Relaxed structures: Pnma SrZrO3(010) on Amm2 KNbO3(100)

1 cell of SrZrO3(010) on 2 of KNbO3(100), with [001] along [010]; the film is strained by −1.7% and −2.1% in the plane and +1.4% along its normal. The learned potential PET-MAD placed the film on the substrate, for up to three pairs of terminations. DFT then relaxed up to 6 Å on each side of the interface, with the rest of the substrate held and the rest of the film rigid, and the same atoms of each slab alone.

The interface (10 K, 10 Nb, 60 O, 10 Sr and 10 Zr atoms), relaxed in r2SCAN+rVV10:
100
Lattice="-4.0121 4.025 0 -4.038 -4.025 0 0 0 56" pbc="T T F"
K -3.964 0.061 7.532
O -5.939 2.098 7.629
Nb -2.054 -2.048 9.383
O -4.005 -1.91 9.504
O -5.933 0.022 9.508
O -1.949 0.147 9.524
O -3.867 2.069 9.524
Nb -2.005 2.011 9.796
O -5.977 -1.949 11.637
K -8.046 0.001 11.59
K -4.016 0.008 11.618
O -5.964 2.078 11.695
Nb -2.086 -2.08 13.638
O -3.967 -1.966 13.638
O -5.991 0.064 13.638
O -1.966 0.064 13.638
Nb -2.074 1.945 13.638
O -3.954 2.059 13.638
O -5.982 -1.951 15.62
O -1.957 -1.951 15.62
K -4.038 -0.013 15.62
K -0.013 -0.013 15.62
Nb -2.086 -2.08 17.603
O -3.967 -1.966 17.603
O -5.991 0.064 17.603
O -1.966 0.064 17.603
Nb -2.074 1.945 17.603
O -3.954 2.059 17.603
O -5.982 -1.951 19.586
O -1.957 -1.951 19.586
K -4.038 -0.013 19.586
K -0.013 -0.013 19.586
Nb -2.086 -2.08 21.568
O -3.967 -1.966 21.568
O -5.991 0.064 21.568
O -1.966 0.064 21.568
Nb -2.074 1.945 21.568
O -3.954 2.059 21.568
O -5.982 -1.952 23.543
O -1.95 -1.94 23.56
K -8.044 -0.001 23.588
K -4.028 -0.002 23.611
Nb -2.039 -2.028 25.405
O -3.893 -1.947 25.612
O -5.971 0.146 25.622
O -1.902 0.038 25.668
Nb -2.046 1.954 25.739
O -3.972 2.098 25.653
O -5.929 -1.867 27.534
K -7.954 -0.031 27.677
O -3.687 -2.326 29.532
O -1.921 -0.019 29.546
Zr -5.685 -2.003 29.732
Zr -5.752 2.064 29.966
O -5.534 -0.001 30.148
O -3.708 2.217 30.067
O -5.518 -2.334 31.836
Sr -7.615 0.061 31.796
Sr -3.636 0.173 31.793
O -2.048 -1.762 31.898
O -5.341 0.007 33.633
O -3.704 2.381 33.62
Zr -5.724 -2.015 33.909
Zr -5.713 2.007 33.983
O -3.711 -2.378 34.249
O -2.05 0.002 34.254
O -5.931 -1.679 36.014
Sr -7.871 -0.101 36.014
Sr -3.808 -0.144 36.014
O -5.363 1.809 36.015
O -3.711 -2.383 37.792
O -2.064 0.001 37.801
Zr -5.723 -2.012 38.094
Zr -5.711 2.013 38.094
O -5.349 0 38.387
O -3.698 2.382 38.396
O -5.516 -2.344 40.174
O -2.045 -1.81 40.174
Sr -7.59 0.1 40.174
Sr -3.602 0.138 40.172
O -5.345 0 41.96
O -3.697 2.384 41.954
Zr -5.724 -2.012 42.253
Zr -5.71 2.012 42.254
O -2.059 0.001 42.55
O -3.71 -2.381 42.557
O -5.909 -1.691 44.321
Sr -7.863 -0.112 44.315
Sr -3.818 -0.136 44.314
O -5.387 1.827 44.322
O -3.718 -2.483 46.186
O -2.161 -0.006 46.184
Zr -5.73 -2.002 46.443
Zr -5.698 2.006 46.443
O -5.249 -0.008 46.653
O -3.704 2.484 46.655
Sr -3.503 0.059 48.365
Sr -7.663 0.201 48.366
O -5.608 -2.333 48.481
O -2.021 -1.897 48.48

The strained slab of Pnma SrZrO3(010) alone (30 O, 10 Sr and 10 Zr atoms), relaxed in r2SCAN+rVV10:
50
Lattice="-4.0121 4.025 0 -4.038 -4.025 0 0 0 32" pbc="T T F"
O -3.699 -2.331 6.528
O -2.003 0.006 6.527
Zr -5.645 -2.042 6.858
Zr -5.733 2.084 6.858
O -5.528 -0.007 7.1
O -3.697 2.195 7.101
Sr -7.564 0.055 8.743
Sr -3.644 0.16 8.745
O -5.474 -2.343 8.834
O -2.023 -1.77 8.835
O -5.346 0.006 10.599
O -3.685 2.378 10.592
Zr -5.717 -2.011 10.921
Zr -5.703 2.015 10.921
O -3.699 -2.355 11.234
O -2.03 0.008 11.231
O -5.921 -1.672 12.981
Sr -7.861 -0.094 12.98
Sr -3.798 -0.137 12.981
O -5.353 1.816 12.982
O -3.701 -2.376 14.759
O -2.054 0.008 14.768
Zr -5.713 -2.005 15.061
Zr -5.701 2.02 15.061
O -5.34 0.007 15.354
O -3.688 2.389 15.363
O -5.506 -2.337 17.141
O -2.035 -1.803 17.141
Sr -7.58 0.107 17.141
Sr -3.592 0.145 17.139
O -5.336 0.007 18.927
O -3.688 2.391 18.921
Zr -5.714 -2.005 19.22
Zr -5.7 2.019 19.221
O -3.7 -2.374 19.524
O -2.049 0.008 19.516
O -5.9 -1.684 21.288
Sr -7.853 -0.105 21.282
Sr -3.808 -0.129 21.28
O -5.377 1.834 21.288
O -3.708 -2.476 23.152
O -2.151 0.001 23.151
Zr -5.72 -1.995 23.41
Zr -5.688 2.013 23.409
O -5.239 -0.001 23.62
O -3.694 2.491 23.622
Sr -3.494 0.066 25.332
Sr -7.654 0.208 25.333
O -5.599 -2.326 25.448
O -2.011 -1.89 25.447

The interface (10 K, 10 Nb, 60 O, 10 Sr and 10 Zr atoms), relaxed in r2SCAN+rVV10:
100
Lattice="-4.0121 4.025 0 -4.038 -4.025 0 0 0 56" pbc="T T F"
K -3.964 0.061 7.283
O -5.939 2.098 7.38
Nb -2.054 -2.048 9.134
O -4.005 -1.91 9.255
O -5.933 0.022 9.259
O -1.949 0.147 9.274
O -3.867 2.069 9.275
Nb -2.005 2.011 9.547
K -8.046 0.001 11.341
O -5.977 -1.949 11.388
K -4.016 0.008 11.369
O -5.964 2.078 11.446
Nb -2.086 -2.08 13.389
O -3.967 -1.966 13.389
O -5.991 0.064 13.389
O -1.966 0.064 13.389
Nb -2.074 1.945 13.389
O -3.954 2.059 13.389
O -5.982 -1.951 15.371
O -1.957 -1.951 15.371
K -4.038 -0.013 15.371
K -0.013 -0.013 15.371
Nb -2.086 -2.08 17.354
O -3.967 -1.966 17.354
O -5.991 0.064 17.354
O -1.966 0.064 17.354
Nb -2.074 1.945 17.354
O -3.954 2.059 17.354
O -5.982 -1.951 19.337
O -1.957 -1.951 19.337
K -4.038 -0.013 19.337
K -0.013 -0.013 19.337
Nb -2.086 -2.08 21.319
O -3.967 -1.966 21.319
O -5.991 0.064 21.319
O -1.966 0.064 21.319
Nb -2.074 1.945 21.319
O -3.954 2.059 21.319
O -5.981 -1.948 23.287
K -8.046 0.001 23.333
O -5.968 2.069 23.315
K -4.028 -0.003 23.363
Nb -2.027 -2.018 25.154
O -3.892 -1.954 25.399
O -1.913 0.025 25.416
O -5.975 0.141 25.415
O -3.99 2.105 25.428
Nb -2.042 1.969 25.53
O -5.945 -1.934 27.309
K -7.984 0.032 27.328
O -7.744 0.244 29.846
Sr -5.72 -2.219 29.898
O -3.234 -0.223 29.881
Sr -5.784 1.858 30.051
O -5.596 -0.492 31.658
O -4.02 1.956 31.686
Zr -7.618 -0.07 31.916
Zr -3.587 -0.061 31.895
O -3.134 -2.077 32.176
O -1.563 0.38 32.186
Sr -5.466 -1.965 34.023
O -7.412 -0.382 34.011
O -3.901 0.127 34.015
Sr -5.477 2.081 34.032
O -3.216 -2.076 35.788
O -1.568 0.31 35.797
Zr -7.606 -0.062 36.09
Zr -3.581 -0.063 36.089
O -5.594 -0.43 36.383
O -3.943 1.951 36.392
O -3.795 -3.74 38.17
Sr -5.738 -2.178 38.168
O -3.249 -0.271 38.17
Sr -5.687 1.811 38.169
O -3.945 1.95 39.95
O -5.594 -0.434 39.956
Zr -7.605 -0.063 40.249
Zr -3.581 -0.062 40.248
O -1.568 0.304 40.545
O -3.218 -2.077 40.552
Sr -5.455 -1.972 42.329
O -7.403 -0.411 42.33
O -3.913 0.146 42.329
Sr -5.485 2.091 42.328
O -3.216 -2.076 44.107
O -1.568 0.31 44.116
Zr -7.6 -0.061 44.396
Zr -3.578 -0.057 44.397
O -5.592 -0.44 44.704
O -3.952 1.951 44.711
O -3.81 -3.76 46.479
O -3.254 -0.287 46.479
Sr -5.749 -2.131 46.566
Sr -5.643 1.8 46.568
O -5.579 -0.265 48.232
O -3.769 1.96 48.227
Zr -3.545 -0.128 48.46
Zr -7.668 -0.028 48.459
O -3.235 -2.077 48.76
O -1.565 0.283 48.761

The strained slab of Pnma SrZrO3(010) alone (30 O, 10 Sr and 10 Zr atoms), relaxed in r2SCAN+rVV10:
50
Lattice="-4.0121 4.025 0 -4.038 -4.025 0 0 0 32" pbc="T T F"
O -3.276 -0.191 6.548
O -7.724 0.237 6.549
Sr -5.66 -2.283 6.674
Sr -5.79 1.882 6.673
O -5.593 -0.551 8.382
O -4.056 1.945 8.379
Zr -7.601 -0.087 8.589
Zr -3.598 -0.064 8.588
O -3.128 -2.081 8.841
O -1.566 0.39 8.839
Sr -5.467 -1.974 10.714
O -7.42 -0.385 10.7
O -3.892 0.122 10.699
Sr -5.48 2.074 10.714
O -3.217 -2.083 12.476
O -1.569 0.303 12.485
Zr -7.607 -0.069 12.778
Zr -3.582 -0.07 12.778
O -5.595 -0.437 13.071
O -3.944 1.945 13.08
O -3.795 -3.747 14.858
Sr -5.739 -2.184 14.856
O -3.25 -0.278 14.858
Sr -5.688 1.804 14.858
O -5.595 -0.441 16.644
O -3.946 1.944 16.638
Zr -7.606 -0.07 16.938
Zr -3.582 -0.069 16.936
O -3.219 -2.084 17.241
O -1.569 0.298 17.233
Sr -5.456 -1.979 19.017
O -7.404 -0.417 19.018
O -3.914 0.139 19.017
Sr -5.486 2.084 19.017
O -3.217 -2.083 20.796
O -1.569 0.303 20.805
Zr -7.601 -0.067 21.084
Zr -3.578 -0.063 21.085
O -5.593 -0.447 21.393
O -3.953 1.944 21.399
O -3.811 -3.767 23.167
O -3.255 -0.294 23.167
Sr -5.75 -2.138 23.254
Sr -5.643 1.793 23.256
O -5.58 -0.272 24.92
O -3.77 1.953 24.916
Zr -3.546 -0.135 25.148
Zr -7.669 -0.035 25.148
O -3.235 -2.084 25.448
O -1.566 0.276 25.449
